Relaxed structures: P41212 Ti5Si4(100) on Pnnm RuSb2(010)

1 cell of Ti5Si4(100) on 4 of RuSb2(010), with [010] along [001]; the film is strained by −1.8% and −4.1% in the plane and +2.0% along its normal. The learned potential PET-MAD placed the film on the substrate, for up to three pairs of terminations. DFT then relaxed up to 6 Å on each side of the interface, with the rest of the substrate held and the rest of the film rigid, and the same atoms of each slab alone.

The interface (28 Ru, 56 Sb, 32 Si and 40 Ti atoms), relaxed in r2SCAN+rVV10:
156
Lattice="6.4025 0 0 0 11.9198 0 0 0 50.4" pbc="T T F"
Sb 1.6 4.1 7.24
Sb 4.801 4.1 7.24
Sb 1.6 10.06 7.24
Sb 4.801 10.06 7.24
Ru 0.001 5.875 8.379
Ru 3.203 5.875 8.379
Ru 0.001 11.835 8.379
Ru 3.203 11.835 8.379
Sb 1.603 1.877 9.155
Sb 4.805 1.877 9.155
Sb 1.603 7.837 9.155
Sb 4.805 7.837 9.155
Sb 3.2 4.862 10.683
Sb 6.401 4.862 10.683
Sb 3.2 10.822 10.683
Sb 6.401 10.822 10.683
Ru 1.598 2.97 11.597
Ru 4.799 2.97 11.597
Ru 1.598 8.929 11.597
Ru 4.799 8.929 11.597
Sb 0 1.085 12.549
Sb 3.201 1.085 12.549
Sb 0 7.045 12.549
Sb 3.201 7.045 12.549
Sb 1.601 4.065 14.002
Sb 4.802 4.065 14.002
Sb 1.601 10.025 14.002
Sb 4.802 10.025 14.002
Ru 0 0 14.95
Ru 3.201 0 14.95
Ru 0 5.96 14.95
Ru 3.201 5.96 14.95
Sb 1.601 1.895 15.897
Sb 4.802 1.895 15.897
Sb 1.601 7.855 15.897
Sb 4.802 7.855 15.897
Sb 0 4.875 17.35
Sb 3.201 4.875 17.35
Sb 0 10.835 17.35
Sb 3.201 10.835 17.35
Ru 1.601 2.98 18.298
Ru 4.802 2.98 18.298
Ru 1.601 8.94 18.298
Ru 4.802 8.94 18.298
Sb 0 1.085 19.246
Sb 3.201 1.085 19.246
Sb 0 7.045 19.246
Sb 3.201 7.045 19.246
Sb 1.601 4.065 20.698
Sb 4.802 4.065 20.698
Sb 1.601 10.025 20.698
Sb 4.802 10.025 20.698
Ru 0 0 21.646
Ru 3.201 0 21.646
Ru 0 5.96 21.646
Ru 3.201 5.96 21.646
Sb 1.601 1.895 22.594
Sb 4.802 1.895 22.594
Sb 1.601 7.855 22.594
Sb 4.802 7.855 22.594
Sb 0 4.875 24.046
Sb 3.201 4.875 24.046
Sb 0 10.835 24.046
Sb 3.201 10.835 24.046
Ru 1.605 2.953 25.02
Ru 4.798 3.015 24.996
Ru 4.797 8.908 25.004
Ru 1.603 8.97 24.999
Sb 3.223 1.069 25.93
Sb 6.342 1.09 25.948
Sb 0.034 7.051 25.889
Sb 3.175 7.048 25.989
Sb 1.513 10.316 27.31
Sb 1.681 4.079 27.366
Sb 4.838 4.278 27.351
Sb 4.772 9.953 27.358
Ru 0.22 5.981 28.276
Ru 3.327 11.848 28.316
Ru 3.077 5.987 28.532
Ru 6.088 11.899 28.471
Sb 1.551 1.598 29.065
Sb 4.651 2.119 29.131
Sb 1.645 8.182 29.153
Sb 4.966 7.62 29.36
Ti 4.311 10.079 30.179
Si 1.257 5.928 30.368
Ti 2.518 3.826 30.463
Ti 1.293 10.913 30.638
Ti 5.386 4.892 30.677
Si 5.442 0.239 30.864
Ti 3.319 6.945 31.412
Si 2.213 1.43 31.59
Ti 0.309 8.058 31.77
Ti 4.522 2.393 31.87
Si 0.541 3.141 31.92
Si 2.766 9.408 32.093
Si 5.696 10.372 32.438
Si 3.64 4.643 32.589
Ti 1.273 5.415 32.813
Ti 0.225 0.843 32.969
Si 5.245 6.367 32.993
Ti 3.47 11.761 33.045
Si 2.199 7.633 33.635
Ti 5.658 3.982 33.925
Ti 2.409 2.817 33.967
Ti 1.179 9.902 33.978
Ti 4.467 8.771 34.078
Si 4.726 1.681 34.334
Si 1.557 0.374 34.932
Ti 3.417 5.777 35.01
Ti 0.252 6.849 34.96
Ti 5.551 11.36 35.145
Si 1.117 4.464 35.42
Si 3.141 10.605 35.37
Si 4.351 3.348 35.959
Si 6.353 9.14 36.02
Ti 2.346 8.373 36.214
Ti 0.237 2.034 36.334
Ti 3.453 0.984 36.367
Si 4.758 7.447 36.434
Si 1.5 6.16 37.073
Ti 2.486 3.871 37.419
Ti 5.625 5.009 37.423
Ti 4.383 9.832 37.352
Ti 1.245 10.969 37.351
Si 5.37 0.202 37.696
Si 2.096 1.464 38.295
Ti 3.408 6.963 38.405
Ti 0.239 8.01 38.417
Ti 4.515 2.408 38.511
Si 0.496 3.174 38.719
Si 2.508 9.336 38.831
Si 3.76 4.654 39.351
Si 5.766 10.439 39.369
Ti 1.343 5.401 39.583
Ti 3.445 11.732 39.72
Ti 0.221 0.888 39.785
Si 5.354 6.353 39.833
Ti 2.391 2.796 40.546
Si 2.087 7.643 40.474
Ti 4.412 8.78 40.727
Ti 5.711 3.951 40.77
Ti 1.188 9.924 40.92
Si 4.638 1.681 41.026
Ti 3.472 5.863 41.592
Si 1.65 0.46 41.757
Ti 0.229 6.742 41.887
Ti 5.604 11.453 42.001
Si 1.383 4.457 42.201
Si 3.281 10.605 42.227
Si 4 3.448 42.647
Ti 0.042 2.188 42.741
Si 6.155 9.068 42.85
Ti 2.29 8.37 42.953
Ti 3.59 1.044 43.18
Si 4.583 7.405 43.213

The strained slab of P41212 Ti5Si4(100) alone (32 Si and 40 Ti atoms), relaxed in r2SCAN+rVV10:
72
Lattice="6.4025 0 0 0 11.9198 0 0 0 26.88" pbc="T T F"
Si 1.238 6.284 6.896
Ti 2.466 4.1 7.254
Ti 4.629 9.435 7.279
Ti 5.529 5.068 7.586
Si 5.127 11.885 7.569
Ti 1.117 10.869 7.684
Si 2.184 1.497 8.059
Ti 3.32 6.904 8.195
Ti 4.495 2.379 8.407
Si 0.527 3.15 8.541
Ti 0.316 8.065 8.552
Si 2.715 9.338 8.797
Si 3.672 4.617 9.317
Si 5.639 10.385 9.343
Ti 0.2 0.827 9.548
Ti 1.29 5.409 9.527
Ti 3.387 11.746 9.695
Si 5.238 6.377 9.773
Si 2.194 7.599 10.391
Ti 2.401 2.789 10.616
Ti 5.679 3.943 10.612
Ti 1.198 9.896 10.715
Ti 4.438 8.756 10.812
Si 4.709 1.664 10.98
Si 1.526 0.396 11.595
Ti 3.414 5.756 11.741
Ti 0.251 6.843 11.7
Ti 5.535 11.369 11.875
Si 1.128 4.453 12.109
Si 3.128 10.62 12.078
Si 4.343 3.346 12.666
Si 6.345 9.139 12.728
Ti 2.338 8.371 12.921
Ti 0.229 2.032 13.042
Ti 3.445 0.983 13.074
Si 4.75 7.446 13.142
Si 1.492 6.159 13.78
Ti 2.478 3.87 14.127
Ti 5.617 5.007 14.13
Ti 4.375 9.83 14.059
Ti 1.237 10.967 14.058
Si 5.362 0.2 14.404
Si 2.088 1.462 15.002
Ti 3.4 6.962 15.112
Ti 0.231 8.009 15.124
Ti 4.507 2.406 15.218
Si 0.488 3.172 15.426
Si 2.5 9.335 15.538
Si 3.752 4.653 16.058
Si 5.758 10.437 16.076
Ti 1.335 5.399 16.291
Ti 3.437 11.73 16.427
Ti 0.213 0.886 16.493
Si 5.346 6.351 16.54
Si 2.079 7.642 17.181
Ti 2.383 2.794 17.253
Ti 4.404 8.779 17.434
Ti 5.703 3.95 17.477
Ti 1.18 9.922 17.628
Si 4.63 1.68 17.734
Ti 3.464 5.862 18.299
Si 1.642 0.459 18.464
Ti 0.221 6.741 18.595
Ti 5.596 11.452 18.708
Si 1.375 4.456 18.908
Si 3.273 10.603 18.934
Ti 0.034 2.186 19.448
Si 3.992 3.446 19.354
Si 6.147 9.067 19.558
Ti 2.282 8.368 19.66
Ti 3.582 1.042 19.887
Si 4.575 7.404 19.92

The interface (28 Ru, 56 Sb, 32 Si and 40 Ti atoms), relaxed in r2SCAN+rVV10:
156
Lattice="6.4025 0 0 0 11.9198 0 0 0 50.4" pbc="T T F"
Sb 1.6 4.1 7.156
Sb 4.801 4.1 7.156
Sb 1.6 10.06 7.156
Sb 4.801 10.06 7.156
Ru 0.001 5.875 8.294
Ru 3.203 5.875 8.294
Ru 0.001 11.835 8.294
Ru 3.203 11.835 8.294
Sb 1.603 1.877 9.07
Sb 4.805 1.877 9.07
Sb 1.603 7.837 9.07
Sb 4.805 7.837 9.07
Sb 3.2 4.862 10.598
Sb 6.401 4.862 10.598
Sb 3.2 10.822 10.598
Sb 6.401 10.822 10.598
Ru 1.598 2.97 11.513
Ru 4.799 2.97 11.513
Ru 1.598 8.929 11.513
Ru 4.799 8.929 11.513
Sb 0 1.085 12.465
Sb 3.201 1.085 12.465
Sb 0 7.045 12.465
Sb 3.201 7.045 12.465
Sb 1.601 4.065 13.917
Sb 4.802 4.065 13.917
Sb 1.601 10.025 13.917
Sb 4.802 10.025 13.917
Ru 0 0 14.865
Ru 3.201 0 14.865
Ru 0 5.96 14.865
Ru 3.201 5.96 14.865
Sb 1.601 1.895 15.813
Sb 4.802 1.895 15.813
Sb 1.601 7.855 15.813
Sb 4.802 7.855 15.813
Sb 0 4.875 17.265
Sb 3.201 4.875 17.265
Sb 0 10.835 17.265
Sb 3.201 10.835 17.265
Ru 1.601 2.98 18.213
Ru 4.802 2.98 18.213
Ru 1.601 8.94 18.213
Ru 4.802 8.94 18.213
Sb 0 1.085 19.161
Sb 3.201 1.085 19.161
Sb 0 7.045 19.161
Sb 3.201 7.045 19.161
Sb 1.601 4.065 20.613
Sb 4.802 4.065 20.613
Sb 1.601 10.025 20.613
Sb 4.802 10.025 20.613
Ru 0 0 21.561
Ru 3.201 0 21.561
Ru 0 5.96 21.561
Ru 3.201 5.96 21.561
Sb 1.601 1.895 22.509
Sb 4.802 1.895 22.509
Sb 1.601 7.855 22.509
Sb 4.802 7.855 22.509
Sb 0 4.875 23.962
Sb 3.201 4.875 23.962
Sb 0 10.835 23.962
Sb 3.201 10.835 23.962
Ru 1.583 2.987 24.95
Ru 4.807 3.02 24.91
Ru 4.8 8.912 24.884
Ru 1.604 8.953 24.932
Sb 3.218 1.097 25.802
Sb 6.362 1.081 25.87
Sb 3.181 7.038 25.883
Sb 0.008 7.054 25.884
Sb 4.785 4.293 27.241
Sb 4.776 9.982 27.188
Sb 1.587 4.204 27.309
Sb 1.619 10.23 27.273
Ru 3.433 0.022 28.191
Ru 6.177 11.791 28.372
Ru 0.01 6.015 28.46
Ru 3.132 5.977 28.464
Sb 1.591 1.601 28.928
Sb 4.834 2.117 28.981
Sb 4.77 7.974 29.173
Sb 1.632 8.065 29.178
Ti 1.257 3.942 30.19
Ti 2.13 11.052 30.334
Si 6.222 10.226 30.366
Ti 4.479 4.671 30.477
Si 4.51 11.754 30.467
Si 0.35 6.171 30.878
Si 3.162 6.87 31.184
Si 1.371 1.322 31.5
Ti 4.235 9.335 31.584
Ti 5.409 2.055 31.652
Si 2.947 3.085 31.843
Ti 1.054 8.506 31.898
Si 6.286 4.303 32.385
Ti 3.397 0.619 32.661
Ti 5.16 6.547 32.764
Ti 0.095 11.412 32.847
Ti 2.11 5.409 32.954
Si 2.426 10.291 33.024
Si 5.535 8.966 33.671
Ti 4.351 3.539 33.757
Ti 1.099 2.466 33.862
Ti 3.157 8.024 33.89
Si 0.751 7.282 34.147
Si 5.182 1.149 34.206
Si 2.016 0.033 34.71
Si 4.01 5.812 34.811
Ti 0.01 5.033 34.987
Ti 1.101 9.589 35.09
Ti 4.289 10.643 35.098
Si 2.443 4.098 35.249
Si 5.551 2.829 35.841
Ti 2.032 6.5 36.12
Ti 5.296 7.637 36.119
Ti 0.134 0.54 36.187
Ti 3.274 1.677 36.191
Si 3.018 8.79 36.464
Si 6.166 10.074 37.102
Ti 1.066 3.611 37.167
Ti 4.282 4.666 37.201
Ti 2.173 11.001 37.323
Si 4.567 11.766 37.517
Si 0.169 5.975 37.579
Si 3.387 7.082 38.128
Si 1.379 1.327 38.153
Ti 5.387 2.081 38.359
Ti 1.1 8.389 38.469
Ti 4.259 9.468 38.535
Si 2.988 3.016 38.618
Si 6.203 4.293 39.262
Ti 0.066 11.387 39.406
Ti 3.308 0.608 39.508
Ti 2.111 5.416 39.623
Ti 5.233 6.574 39.612
Si 2.311 10.234 39.84
Si 5.676 9.003 40.45
Ti 1.13 2.474 40.523
Ti 4.313 3.461 40.647
Ti 3.222 8.04 40.684
Si 5.271 1.104 40.867
Si 0.838 7.255 40.909
Si 1.805 0.051 41.452
Ti 4.184 10.677 41.639
Si 3.976 5.78 41.666
Ti 0.011 5.022 41.822
Ti 1.176 9.553 42.041
Si 2.336 4.131 42.183
Ti 3.431 1.576 42.548
Si 5.814 2.615 42.639
Ti 5.357 7.695 42.624
Ti 6.254 0.155 42.938
Ti 2.02 6.723 42.974
Si 3.258 8.914 43.283

The strained slab of P41212 Ti5Si4(100) alone (32 Si and 40 Ti atoms), relaxed in r2SCAN+rVV10:
72
Lattice="6.4025 0 0 0 11.9198 0 0 0 26.88" pbc="T T F"
Si 6.327 10.049 6.94
Ti 0.937 3.714 6.954
Ti 2.198 11.075 7.189
Si 4.782 11.707 7.278
Ti 4.446 4.868 7.429
Si 0.518 6.112 7.504
Si 1.259 1.36 7.904
Si 3.092 7.12 7.967
Ti 5.343 2.183 8.163
Ti 4.248 9.379 8.227
Si 2.867 3.118 8.389
Ti 1.022 8.511 8.552
Si 6.281 4.34 9.118
Ti 3.338 0.655 9.221
Ti 5.186 6.592 9.392
Ti 0.092 11.445 9.426
Ti 2.113 5.444 9.619
Si 2.41 10.313 9.669
Si 5.543 9.02 10.311
Ti 1.081 2.476 10.434
Ti 4.297 3.558 10.356
Ti 3.155 8.063 10.584
Si 5.145 1.181 10.805
Si 0.735 7.317 10.812
Si 2 0.081 11.326
Si 4.012 5.835 11.454
Ti 0 5.065 11.645
Ti 1.095 9.629 11.736
Ti 4.271 10.683 11.736
Si 2.421 4.113 11.878
Si 5.537 2.861 12.477
Ti 0.12 0.572 12.824
Ti 3.259 1.709 12.828
Ti 2.017 6.532 12.756
Ti 5.281 7.669 12.755
Si 3.004 8.822 13.101
Si 6.152 10.106 13.739
Ti 1.051 3.643 13.803
Ti 4.268 4.698 13.837
Ti 2.158 11.033 13.96
Si 0.155 6.007 14.216
Si 4.552 11.798 14.153
Si 1.364 1.359 14.79
Si 3.373 7.114 14.765
Ti 5.372 2.113 14.995
Ti 1.085 8.421 15.105
Ti 4.245 9.5 15.171
Si 2.974 3.048 15.255
Si 6.188 4.324 15.898
Ti 0.051 11.419 16.042
Ti 3.293 0.64 16.144
Ti 5.218 6.606 16.248
Ti 2.096 5.448 16.259
Si 2.296 10.266 16.477
Si 5.661 9.035 17.086
Ti 1.116 2.506 17.159
Ti 4.299 3.493 17.284
Ti 3.208 8.072 17.321
Si 5.257 1.136 17.503
Si 0.823 7.287 17.545
Si 1.79 0.083 18.088
Si 3.962 5.812 18.303
Ti 4.17 10.709 18.276
Ti 6.399 5.054 18.458
Ti 1.161 9.585 18.677
Si 2.322 4.163 18.819
Ti 3.417 1.608 19.184
Si 5.8 2.647 19.275
Ti 5.342 7.727 19.26
Ti 6.24 0.188 19.574
Ti 2.006 6.755 19.61
Si 3.244 8.946 19.92

The interface (28 Ru, 56 Sb, 32 Si and 40 Ti atoms), relaxed in r2SCAN+rVV10:
156
Lattice="6.4025 0 0 0 11.9198 0 0 0 50.4" pbc="T T F"
Sb 1.6 4.1 6.59
Sb 4.801 4.1 6.59
Sb 1.6 10.06 6.59
Sb 4.801 10.06 6.59
Ru 0.001 5.875 7.728
Ru 3.203 5.875 7.728
Ru 0.001 11.835 7.728
Ru 3.203 11.835 7.728
Sb 1.603 1.877 8.505
Sb 4.805 1.877 8.505
Sb 1.603 7.837 8.505
Sb 4.805 7.837 8.505
Sb 3.2 4.862 10.032
Sb 6.401 4.862 10.032
Sb 3.2 10.822 10.032
Sb 6.401 10.822 10.032
Ru 1.598 2.97 10.947
Ru 4.799 2.97 10.947
Ru 1.598 8.929 10.947
Ru 4.799 8.929 10.947
Sb 0 1.085 11.899
Sb 3.201 1.085 11.899
Sb 0 7.045 11.899
Sb 3.201 7.045 11.899
Sb 1.601 4.065 13.351
Sb 4.802 4.065 13.351
Sb 1.601 10.025 13.351
Sb 4.802 10.025 13.351
Ru 0 0 14.299
Ru 3.201 0 14.299
Ru 0 5.96 14.299
Ru 3.201 5.96 14.299
Sb 1.601 1.895 15.247
Sb 4.802 1.895 15.247
Sb 1.601 7.855 15.247
Sb 4.802 7.855 15.247
Sb 0 4.875 16.699
Sb 3.201 4.875 16.699
Sb 0 10.835 16.699
Sb 3.201 10.835 16.699
Ru 1.601 2.98 17.647
Ru 4.802 2.98 17.647
Ru 1.601 8.94 17.647
Ru 4.802 8.94 17.647
Sb 0 1.085 18.595
Sb 3.201 1.085 18.595
Sb 0 7.045 18.595
Sb 3.201 7.045 18.595
Sb 1.601 4.065 20.047
Sb 4.802 4.065 20.047
Sb 1.601 10.025 20.047
Sb 4.802 10.025 20.047
Ru 0 0 20.995
Ru 3.201 0 20.995
Ru 0 5.96 20.995
Ru 3.201 5.96 20.995
Sb 1.601 1.895 21.943
Sb 4.802 1.895 21.943
Sb 1.601 7.855 21.943
Sb 4.802 7.855 21.943
Sb 0 4.875 23.396
Sb 3.201 4.875 23.396
Sb 0 10.835 23.396
Sb 3.201 10.835 23.396
Ru 1.606 8.943 24.346
Ru 1.606 2.986 24.361
Ru 4.794 3.014 24.36
Ru 4.787 8.908 24.357
Sb 3.222 1.097 25.227
Sb 6.371 1.103 25.227
Sb 0.006 7.047 25.267
Sb 3.184 7.046 25.365
Sb 1.602 10.208 26.608
Sb 1.63 4.158 26.725
Sb 4.796 4.194 26.807
Sb 4.794 9.941 26.756
Ru 3.336 0.012 27.504
Ru 6.256 0.029 27.522
Ru 0.079 6.012 27.682
Ru 3.091 5.999 27.931
Sb 1.564 1.691 28.34
Sb 4.761 1.937 28.566
Sb 1.53 8.138 28.628
Sb 4.891 7.864 28.823
Si 1.241 5.715 29.674
Ti 2.53 3.644 29.92
Ti 5.377 4.657 30.043
Ti 3.291 6.715 30.768
Si 2.136 1.182 30.92
Ti 4.453 2.042 31.236
Ti 0.251 7.779 31.174
Si 0.481 2.853 31.284
Si 2.883 9.158 31.479
Si 5.376 10.15 31.896
Si 3.625 4.363 31.983
Ti 0.102 0.481 32.245
Ti 1.234 5.154 32.154
Si 5.193 6.09 32.368
Ti 3.288 11.536 32.519
Si 2.142 7.389 32.989
Ti 2.349 2.55 33.324
Ti 5.614 3.69 33.301
Ti 1.047 9.635 33.299
Ti 4.412 8.456 33.555
Si 4.671 1.402 33.699
Si 1.421 0.117 34.291
Ti 0.195 6.565 34.332
Ti 3.349 5.508 34.383
Ti 5.443 11.075 34.56
Si 1.053 4.18 34.79
Si 3.011 10.319 34.763
Si 4.268 3.08 35.326
Si 6.293 8.851 35.395
Ti 2.268 8.071 35.585
Ti 3.363 0.696 35.726
Ti 0.149 1.767 35.721
Si 4.674 7.158 35.812
Si 1.416 5.871 36.45
Ti 4.3 9.542 36.729
Ti 1.161 10.679 36.728
Ti 2.402 3.582 36.797
Ti 5.541 4.719 36.8
Si 5.286 11.832 37.074
Si 2.032 1.196 37.712
Ti 3.333 6.653 37.776
Ti 0.148 7.708 37.81
Ti 4.44 2.123 37.933
Si 0.414 2.893 38.122
Si 2.433 9.021 38.191
Si 5.655 10.137 38.728
Si 3.682 4.361 38.757
Ti 1.269 5.111 38.984
Ti 3.364 11.446 39.079
Ti 0.111 0.599 39.151
Si 5.278 6.059 39.227
Si 2.033 7.342 39.868
Ti 2.304 2.502 39.957
Ti 5.643 3.669 40.21
Ti 4.358 8.487 40.181
Ti 1.083 9.628 40.217
Si 4.548 1.4 40.463
Ti 3.437 5.581 41.015
Si 1.511 0.145 41.086
Ti 0.164 6.42 41.278
Ti 5.47 11.089 41.289
Si 3.086 10.309 41.497
Si 1.332 4.159 41.626
Si 3.896 3.14 42.062
Ti 6.364 1.78 42.258
Si 6.218 8.779 42.253
Ti 2.246 8.047 42.398
Ti 3.447 0.689 42.659
Si 4.558 7.189 42.704
Ti 1.202 10.665 43.214
Ti 4.245 9.736 43.552
Si 5.522 11.901 43.874

The strained slab of P41212 Ti5Si4(100) alone (32 Si and 40 Ti atoms), relaxed in r2SCAN+rVV10:
72
Lattice="6.4025 0 0 0 11.9198 0 0 0 28" pbc="T T F"
Si 1.142 5.947 6.814
Ti 2.421 3.792 7.197
Ti 5.471 4.7 7.531
Si 2.143 1.231 8.053
Ti 3.209 6.627 8.063
Ti 4.438 2.078 8.343
Si 0.478 2.82 8.492
Ti 0.359 7.74 8.495
Si 2.812 9.07 8.686
Si 5.343 10.154 9.143
Si 3.606 4.333 9.243
Ti 0.126 0.464 9.439
Ti 1.228 5.137 9.444
Si 5.168 6.12 9.651
Ti 3.235 11.539 9.721
Si 2.159 7.354 10.298
Ti 5.606 3.681 10.528
Ti 1.04 9.614 10.533
Ti 2.328 2.524 10.564
Ti 4.394 8.463 10.794
Si 4.659 1.394 10.871
Si 1.401 0.106 11.518
Ti 0.186 6.562 11.593
Ti 3.336 5.474 11.663
Ti 5.42 11.074 11.777
Si 1.044 4.174 12.027
Si 3 10.319 11.994
Si 4.261 3.066 12.556
Si 6.283 8.852 12.635
Ti 2.262 8.076 12.846
Ti 3.355 0.698 12.945
Ti 0.135 1.76 12.948
Si 4.666 7.152 13.048
Si 1.407 5.865 13.687
Ti 2.393 3.576 14.033
Ti 5.533 4.714 14.037
Ti 4.291 9.537 13.966
Ti 1.152 10.674 13.965
Si 5.277 11.826 14.31
Si 2.023 1.19 14.948
Ti 3.325 6.647 15.012
Ti 0.139 7.703 15.047
Ti 4.432 2.117 15.169
Si 0.405 2.888 15.359
Si 2.424 9.016 15.427
Si 3.673 4.356 15.994
Si 5.646 10.132 15.965
Ti 1.26 5.106 16.22
Ti 3.356 11.44 16.316
Ti 0.102 0.594 16.387
Si 5.27 6.054 16.464
Si 2.025 7.337 17.105
Ti 2.295 2.497 17.194
Ti 5.634 3.663 17.447
Ti 4.349 8.482 17.418
Ti 1.074 9.622 17.453
Si 4.539 1.395 17.7
Si 1.502 0.14 18.323
Ti 3.429 5.575 18.252
Ti 0.155 6.414 18.514
Ti 5.462 11.083 18.526
Si 3.078 10.303 18.733
Si 1.324 4.154 18.862
Si 3.888 3.135 19.299
Ti 6.356 1.774 19.495
Si 6.21 8.774 19.489
Ti 2.238 8.042 19.634
Ti 3.438 0.684 19.896
Si 4.549 7.184 19.94
Ti 1.193 10.659 20.451
Ti 4.237 9.73 20.789
Si 5.513 11.895 21.11
